Relaxed crystal structures

Ba2HCl2F (P4/nmm), relaxed in r2SCAN:
{"group": "P4/nmm", "origin": 2, "cell": {"a": 4.403, "c": 14.471}, "sites": [["Ba", "2c", 0.25, 0.25, 0.1036], ["Ba", "2c", 0.25, 0.25, 0.6021], ["H", "2a", 0.75, 0.25, 0], ["Cl", "2c", 0.25, 0.25, 0.3254], ["Cl", "2c", 0.25, 0.25, 0.8264], ["F", "2b", 0.75, 0.25, 0.5]]}

Ra2HCl2F (P4/nmm), relaxed in r2SCAN:
{"group": "P4/nmm", "origin": 2, "cell": {"a": 4.551, "c": 14.791}, "sites": [["Ra", "2c", 0.25, 0.25, 0.1044], ["Ra", "2c", 0.25, 0.25, 0.6023], ["H", "2a", 0.75, 0.25, 0], ["Cl", "2c", 0.25, 0.25, 0.3274], ["Cl", "2c", 0.25, 0.25, 0.827], ["F", "2b", 0.75, 0.25, 0.5]]}

Ba2HBr2F (P4/nmm), relaxed in r2SCAN:
{"group": "P4/nmm", "origin": 2, "cell": {"a": 4.534, "c": 14.884}, "sites": [["Ba", "2c", 0.25, 0.25, 0.0969], ["Ba", "2c", 0.25, 0.25, 0.5951], ["H", "2a", 0.75, 0.25, 0], ["Br", "2c", 0.25, 0.25, 0.3261], ["Br", "2c", 0.25, 0.25, 0.8274], ["F", "2b", 0.75, 0.25, 0.5]]}

Sr2HCl2F (P4/nmm), relaxed in r2SCAN:
{"group": "P4/nmm", "origin": 2, "cell": {"a": 4.113, "c": 13.962}, "sites": [["Sr", "2c", 0.25, 0.25, 0.1008], ["Sr", "2c", 0.25, 0.25, 0.6005], ["H", "2a", 0.75, 0.25, 0], ["Cl", "2c", 0.25, 0.25, 0.3225], ["Cl", "2c", 0.25, 0.25, 0.8246], ["F", "2b", 0.75, 0.25, 0.5]]}

Ra2HBr2F (P4/nmm), relaxed in r2SCAN:
{"group": "P4/nmm", "origin": 2, "cell": {"a": 4.691, "c": 15.116}, "sites": [["Ra", "2c", 0.25, 0.25, 0.0981], ["Ra", "2c", 0.25, 0.25, 0.5955], ["H", "2a", 0.75, 0.25, 0], ["Br", "2c", 0.25, 0.25, 0.3282], ["Br", "2c", 0.25, 0.25, 0.8278], ["F", "2b", 0.75, 0.25, 0.5]]}

RaI2 (Fm-3m), relaxed in r2SCAN:
{"group": "Fm-3m", "cell": {"a": 8.499}, "sites": [["Ra", "4a", 0, 0, 0], ["I", "8c", 0.25, 0.25, 0.25]]}
